Relaxed structures from a DFT study of CH2 adsorbed on hydroxylated monoclinic HfO2(-111), with 2.3 terminal OH and 2.3 bridging OH per nm²

They can include metastable forms and reference structures, such as a clean host or a free molecule. Learned potentials proposed many of the starting structures, and made any amorphous part.

A slab (CH14Hf36O78), relaxed in r2SCAN+rVV10 with the first 45 atoms held:
129
Lattice="11.8704 0 0 -4.9449 11.0328 0 0 0 28" pbc="T T F"
H 5.751 0.775 5.004
H 0.148 4.439 5
H 6.411 8.122 5.001
O 6.536 0.742 5.556
O 0.933 4.409 5.553
O 7.196 8.091 5.554
H 7.313 2.317 5.789
H 1.708 5.995 5.787
H -3.897 9.674 5.787
O 7.827 3.063 6.194
O 2.221 6.74 6.193
O -3.384 10.418 6.194
O 10.59 0.437 6.717
O 4.985 4.115 6.717
O -0.62 7.793 6.717
O 4.18 0.523 6.891
O -1.425 4.201 6.891
O 4.84 7.878 6.891
O 1.743 1.992 7.309
Hf 9.5 2.307 7.263
O 8.008 5.67 7.308
Hf 3.895 5.984 7.263
O 2.403 9.348 7.307
Hf -1.71 9.662 7.263
Hf 6.26 0.164 7.485
O 8.253 0.694 7.528
Hf 3.756 2.563 7.468
Hf 0.655 3.841 7.484
O 2.648 4.372 7.528
Hf -1.849 6.241 7.467
Hf 6.92 7.519 7.484
O -2.957 8.05 7.527
Hf 4.416 9.918 7.467
Hf 0.508 0.409 7.787
Hf 6.774 4.087 7.787
Hf 1.168 7.764 7.787
O 5.817 2.115 8.188
O 0.213 5.793 8.187
O 6.478 9.47 8.187
O -0.555 2.245 8.378
O 5.71 5.923 8.378
O 0.104 9.6 8.378
O 8.502 3.201 8.729
O 2.897 6.879 8.728
O -2.708 10.556 8.728
O 3.699 2.757 9.432
O -1.919 6.445 9.438
O 4.353 10.107 9.433
O 6.603 0.139 9.785
O 1.006 3.819 9.784
O 7.284 7.5 9.807
O 0.205 0.29 9.941
O 6.485 3.989 9.944
O 0.868 7.658 9.934
Hf 5.491 1.974 10.293
Hf -0.128 5.663 10.303
Hf 6.157 9.325 10.301
Hf -0.269 2.273 10.538
O -1.379 4.083 10.62
Hf 6.005 5.961 10.55
O 4.885 7.768 10.625
Hf 0.383 9.624 10.558
O 4.228 0.414 10.654
O 9.619 1.68 10.658
O 4.022 5.363 10.664
Hf 2.904 7.172 10.747
O -1.592 9.037 10.658
Hf 8.515 3.497 10.754
Hf -2.702 10.838 10.752
Hf 8.357 0.119 10.971
Hf 2.755 3.801 10.966
Hf -2.82 7.466 11.039
O 1.775 1.789 11.349
O 8.056 5.481 11.403
O 2.406 9.15 11.37
O 7.231 1.945 11.493
O 1.636 5.626 11.497
O -3.97 9.298 11.528
O 4.561 3.028 11.833
O -1.044 6.68 11.839
O 5.195 10.373 11.831
O -0.29 2.493 12.571
O 5.989 6.189 12.584
O 0.304 9.818 12.612
O 8.801 3.474 12.905
O 3.213 7.192 12.909
O -2.411 10.867 12.931
O 2.428 3.655 13.059
O 3.07 11.011 13.075
O -3.082 7.373 13.203
Hf 1.472 1.679 13.49
Hf 7.736 5.345 13.533
Hf 2.094 9.015 13.506
O 6.219 8.737 13.641
O 5.602 1.429 13.714
Hf 7.59 1.922 13.795
Hf 4.499 3.244 13.791
O 0.017 4.967 13.752
Hf 2.011 5.584 13.791
Hf -3.694 9.325 13.846
Hf 5.117 10.548 13.795
Hf -1.07 6.678 13.896
O 0.204 0.11 13.966
O 6.518 3.781 14.017
Hf 4.999 7.15 14.025
O 0.915 7.396 13.951
Hf -0.601 10.919 14.031
Hf -1.276 3.374 14.057
O 9.647 1.53 14.433
O 4.058 5.245 14.402
O 3.271 1.711 14.552
O 9.52 5.179 14.597
O 3.904 9.007 14.57
O -1.73 9.326 14.835
O 0.434 2.663 15.104
O 6.681 6.401 15.096
O 1.068 10.09 15.071
H 0.939 3.425 15.493
H 7.146 7.171 15.517
H 1.592 10.821 15.496
C -1.318 8.149 15.636
O 7.281 1.34 15.724
O 1.704 4.992 15.716
O 7.638 8.829 15.746
H -0.4 8.42 16.161
H 8.056 1.303 16.29
H 2.474 4.972 16.289
H -2.088 7.948 16.386
H -3.613 8.986 16.463

A slab (CH14Hf36O78), relaxed in r2SCAN+rVV10 with the first 45 atoms held:
129
Lattice="11.8704 0 0 -4.9449 11.0328 0 0 0 28" pbc="T T F"
H 5.751 0.775 5.004
H 0.148 4.439 5
H 6.411 8.122 5.001
O 6.536 0.742 5.556
O 0.933 4.409 5.553
O 7.196 8.091 5.554
H 7.313 2.317 5.789
H 1.708 5.995 5.787
H -3.897 9.674 5.787
O 7.827 3.063 6.194
O 2.221 6.74 6.193
O -3.384 10.418 6.194
O 10.59 0.437 6.717
O 4.985 4.115 6.717
O -0.62 7.793 6.717
O 4.18 0.523 6.891
O -1.425 4.201 6.891
O 4.84 7.878 6.891
O 1.743 1.992 7.309
Hf 9.5 2.307 7.263
O 8.008 5.67 7.308
Hf 3.895 5.984 7.263
O 2.403 9.348 7.307
Hf -1.71 9.662 7.263
Hf 6.26 0.164 7.485
O 8.253 0.694 7.528
Hf 3.756 2.563 7.468
Hf 0.655 3.841 7.484
O 2.648 4.372 7.528
Hf -1.849 6.241 7.467
Hf 6.92 7.519 7.484
O -2.957 8.05 7.527
Hf 4.416 9.918 7.467
Hf 0.508 0.409 7.787
Hf 6.774 4.087 7.787
Hf 1.168 7.764 7.787
O 5.817 2.115 8.188
O 0.213 5.793 8.187
O 6.478 9.47 8.187
O -0.555 2.245 8.378
O 5.71 5.923 8.378
O 0.104 9.6 8.378
O 8.502 3.201 8.729
O 2.897 6.879 8.728
O -2.708 10.556 8.728
O 3.702 2.767 9.434
O -1.902 6.454 9.435
O 4.358 10.119 9.432
O 6.613 0.149 9.783
O 1.014 3.846 9.786
O 7.272 7.498 9.792
O 0.2 0.297 9.94
O 6.469 3.977 9.94
O 0.866 7.649 9.941
Hf 5.497 1.974 10.293
Hf -0.123 5.656 10.289
Hf 6.155 9.334 10.294
Hf -0.26 2.28 10.543
Hf 0.387 9.633 10.547
O 4.224 0.414 10.613
O -1.385 4.093 10.58
Hf 5.992 5.947 10.553
O 4.886 7.765 10.614
O 9.634 1.682 10.694
O 4.005 5.358 10.683
Hf 2.914 7.183 10.739
O -1.583 9.032 10.693
Hf 8.518 3.498 10.764
Hf -2.704 10.867 10.773
Hf 8.362 0.121 10.981
Hf 2.753 3.768 10.986
Hf -2.852 7.473 10.989
O 1.764 1.807 11.346
O 2.428 9.151 11.349
O 8.031 5.474 11.361
O 7.238 1.95 11.501
O 1.62 5.636 11.544
O -3.976 9.304 11.503
O 4.551 3.001 11.844
O 5.2 10.35 11.841
O -1.06 6.645 11.864
O -0.264 2.622 12.553
O 5.964 6.175 12.592
O 0.38 9.9 12.574
O 8.799 3.532 12.935
O 3.215 7.211 12.904
O -2.403 10.868 12.931
O 2.438 3.68 13.093
O -3.185 7.334 13.084
O 3.076 11.013 13.075
Hf 7.752 5.344 13.521
Hf 2.131 9.062 13.507
Hf 1.406 1.74 13.617
O 5.596 1.391 13.725
Hf 1.995 5.648 13.692
O 6.25 8.727 13.729
Hf 7.599 1.936 13.796
Hf 4.498 3.193 13.806
Hf -1.122 6.902 13.822
Hf -3.62 9.285 13.793
Hf 5.148 10.561 13.804
O 0.044 5.126 13.921
O 0.225 0.066 13.966
O 6.497 3.774 14.029
Hf 5.019 7.149 14.044
O 0.908 7.476 13.973
Hf -0.612 10.833 14.029
Hf -1.185 3.433 14.106
O 9.646 1.545 14.388
O -1.548 8.917 14.424
O 3.99 5.246 14.469
O 3.277 1.671 14.588
O -2.338 5.358 14.594
O 3.921 9.014 14.579
O 0.373 2.647 15.042
O 6.676 6.389 15.114
O 1.077 10.076 15.098
H 7.194 7.142 15.505
H 1.589 10.834 15.49
O 7.299 1.347 15.728
O 7.951 8.704 15.728
O 1.964 5.551 15.943
H 2.828 5.171 16.161
H 8.095 1.288 16.262
H -3.125 8.669 16.266
H 0.093 5.878 16.683
H 0.675 4.199 16.849
C 0.95 5.251 16.918
H 1.319 5.51 17.91

A slab (CH14Hf36O78), relaxed in r2SCAN+rVV10 with the first 45 atoms held:
129
Lattice="11.8704 0 0 -4.9449 11.0328 0 0 0 28" pbc="T T F"
H 5.751 0.775 5.004
H 0.148 4.439 5
H 6.411 8.122 5.001
O 6.536 0.742 5.556
O 0.933 4.409 5.553
O 7.196 8.091 5.554
H 7.313 2.317 5.789
H 1.708 5.995 5.787
H -3.897 9.674 5.787
O 7.827 3.063 6.194
O 2.221 6.74 6.193
O -3.384 10.418 6.194
O 10.59 0.437 6.717
O 4.985 4.115 6.717
O -0.62 7.793 6.717
O 4.18 0.523 6.891
O -1.425 4.201 6.891
O 4.84 7.878 6.891
O 1.743 1.992 7.309
Hf 9.5 2.307 7.263
O 8.008 5.67 7.308
Hf 3.895 5.984 7.263
O 2.403 9.348 7.307
Hf -1.71 9.662 7.263
Hf 6.26 0.164 7.485
O 8.253 0.694 7.528
Hf 3.756 2.563 7.468
Hf 0.655 3.841 7.484
O 2.648 4.372 7.528
Hf -1.849 6.241 7.467
Hf 6.92 7.519 7.484
O -2.957 8.05 7.527
Hf 4.416 9.918 7.467
Hf 0.508 0.409 7.787
Hf 6.774 4.087 7.787
Hf 1.168 7.764 7.787
O 5.817 2.115 8.188
O 0.213 5.793 8.187
O 6.478 9.47 8.187
O -0.555 2.245 8.378
O 5.71 5.923 8.378
O 0.104 9.6 8.378
O 8.502 3.201 8.729
O 2.897 6.879 8.728
O -2.708 10.556 8.728
O 3.698 2.765 9.436
O -1.907 6.445 9.435
O 4.358 10.119 9.435
O 6.613 0.148 9.786
O 1.008 3.825 9.788
O 7.273 7.5 9.788
O 0.206 0.3 9.938
O 6.471 3.977 9.939
O 0.866 7.654 9.938
Hf 5.49 1.977 10.297
Hf -0.116 5.655 10.297
Hf 6.153 9.331 10.298
Hf -0.267 2.276 10.547
Hf 5.998 5.952 10.547
Hf 0.393 9.631 10.546
O 4.225 0.413 10.623
O -1.38 4.09 10.621
O 4.887 7.767 10.625
O 9.625 1.682 10.675
O 4.019 5.359 10.675
O -1.582 9.036 10.679
Hf 8.512 3.494 10.752
Hf 2.906 7.172 10.751
Hf -2.7 10.848 10.753
Hf 8.361 0.118 10.986
Hf 2.755 3.796 10.987
Hf -2.851 7.476 10.991
O 1.77 1.793 11.358
O 8.037 5.47 11.358
O 2.432 9.147 11.357
O 7.237 1.95 11.504
O 1.631 5.629 11.504
O -3.971 9.306 11.499
O 4.552 3.01 11.848
O -1.057 6.684 11.848
O 5.214 10.368 11.845
O -0.281 2.528 12.58
O 5.984 6.197 12.579
O 0.388 9.894 12.575
O 8.802 3.522 12.924
O 3.196 7.201 12.924
O -2.416 10.88 12.928
O 2.424 3.657 13.085
O -3.188 7.33 13.091
O 3.086 11.012 13.084
Hf 1.47 1.679 13.515
Hf 7.737 5.354 13.512
Hf 2.131 9.035 13.514
O 5.596 1.391 13.737
O -0.01 5.065 13.738
O 6.254 8.739 13.72
Hf 7.591 1.924 13.806
Hf 4.495 3.212 13.812
Hf 1.984 5.603 13.806
Hf -1.112 6.885 13.811
Hf -3.614 9.279 13.828
Hf 5.158 10.562 13.808
O 0.242 0.092 14.019
Hf -1.259 3.464 14.039
O 6.509 3.77 14.014
Hf 5.005 7.145 14.03
O 0.902 7.448 14.005
Hf -0.598 10.823 14.031
O 9.663 1.565 14.408
O 4.057 5.244 14.407
O -1.541 8.919 14.375
O 3.265 1.664 14.574
O -2.342 5.336 14.576
O 3.926 9.018 14.575
O 0.418 2.713 15.103
O 6.685 6.396 15.102
O 1.073 10.067 15.1
H 0.932 3.464 15.503
H 7.195 7.157 15.479
H 1.589 10.817 15.501
O 7.301 1.329 15.731
O 1.696 5.014 15.732
O -3.9 8.735 15.74
H 8.088 1.288 16.282
H 2.482 4.976 16.283
H -2.087 8.691 16.754
C -3.164 8.784 16.939
H -3.344 9.732 17.459
H -3.475 7.971 17.605

A slab (CH14Hf36O78), relaxed in r2SCAN+rVV10 with the first 45 atoms held:
129
Lattice="11.8704 0 0 -4.9449 11.0328 0 0 0 28" pbc="T T F"
H 5.751 0.775 5.004
H 0.148 4.439 5
H 6.411 8.122 5.001
O 6.536 0.742 5.556
O 0.933 4.409 5.553
O 7.196 8.091 5.554
H 7.313 2.317 5.789
H 1.708 5.995 5.787
H -3.897 9.674 5.787
O 7.827 3.063 6.194
O 2.221 6.74 6.193
O -3.384 10.418 6.194
O 10.59 0.437 6.717
O 4.985 4.115 6.717
O -0.62 7.793 6.717
O 4.18 0.523 6.891
O -1.425 4.201 6.891
O 4.84 7.878 6.891
O 1.743 1.992 7.309
Hf 9.5 2.307 7.263
O 8.008 5.67 7.308
Hf 3.895 5.984 7.263
O 2.403 9.348 7.307
Hf -1.71 9.662 7.263
Hf 6.26 0.164 7.485
O 8.253 0.694 7.528
Hf 3.756 2.563 7.468
Hf 0.655 3.841 7.484
O 2.648 4.372 7.528
Hf -1.849 6.241 7.467
Hf 6.92 7.519 7.484
O -2.957 8.05 7.527
Hf 4.416 9.918 7.467
Hf 0.508 0.409 7.787
Hf 6.774 4.087 7.787
Hf 1.168 7.764 7.787
O 5.817 2.115 8.188
O 0.213 5.793 8.187
O 6.478 9.47 8.187
O -0.555 2.245 8.378
O 5.71 5.923 8.378
O 0.104 9.6 8.378
O 8.502 3.201 8.729
O 2.897 6.879 8.728
O -2.708 10.556 8.728
O 3.698 2.765 9.436
O -1.907 6.445 9.435
O 4.359 10.119 9.435
O 6.613 0.148 9.786
O 1.007 3.825 9.788
O 7.273 7.501 9.788
O 0.206 0.299 9.938
O 6.471 3.977 9.939
O 0.866 7.654 9.939
Hf 5.49 1.977 10.297
Hf -0.116 5.655 10.296
Hf 6.153 9.331 10.297
Hf -0.267 2.276 10.547
Hf 5.998 5.952 10.547
Hf 0.393 9.631 10.546
O 4.225 0.413 10.623
O -1.38 4.09 10.622
O 4.886 7.768 10.624
O 9.625 1.682 10.676
O 4.019 5.359 10.675
O -1.583 9.036 10.679
Hf 8.511 3.494 10.752
Hf 2.906 7.172 10.751
Hf -2.7 10.848 10.753
Hf 8.361 0.118 10.986
Hf 2.755 3.796 10.987
Hf -2.851 7.475 10.991
O 1.77 1.793 11.358
O 8.037 5.47 11.358
O 2.432 9.147 11.357
O 7.237 1.95 11.504
O 1.631 5.628 11.504
O -3.971 9.306 11.501
O 4.552 3.01 11.848
O -1.057 6.684 11.849
O 5.213 10.368 11.845
O -0.28 2.529 12.58
O 5.984 6.198 12.579
O 0.389 9.895 12.575
O 8.802 3.522 12.924
O 3.196 7.201 12.924
O -2.415 10.88 12.927
O 2.424 3.657 13.085
O -3.187 7.33 13.091
O 3.086 11.012 13.084
Hf 1.469 1.679 13.515
Hf 7.737 5.354 13.512
Hf 2.13 9.035 13.513
O 5.596 1.392 13.739
O -0.01 5.065 13.74
O 6.253 8.739 13.722
Hf 7.59 1.924 13.807
Hf 4.494 3.212 13.812
Hf 1.983 5.602 13.806
Hf -1.113 6.885 13.812
Hf -3.614 9.278 13.826
Hf 5.157 10.563 13.808
O 0.241 0.092 14.018
Hf -1.259 3.464 14.039
O 6.508 3.771 14.014
Hf 5.004 7.144 14.03
O 0.902 7.448 14.005
Hf -0.598 10.823 14.031
O 9.663 1.565 14.408
O 4.057 5.245 14.408
O -1.541 8.92 14.374
O 3.264 1.664 14.574
O -2.342 5.336 14.576
O 3.925 9.019 14.575
O 0.418 2.712 15.103
O 6.685 6.398 15.102
O 1.073 10.067 15.1
H 0.932 3.463 15.503
H 7.195 7.161 15.475
H 1.588 10.816 15.503
O 7.302 1.331 15.732
O 1.697 5.013 15.733
O -3.896 8.729 15.737
H 8.089 1.288 16.282
H 2.483 4.971 16.284
H -2.08 8.725 16.744
C -3.159 8.751 16.936
H -3.387 9.657 17.507
H -3.423 7.888 17.556
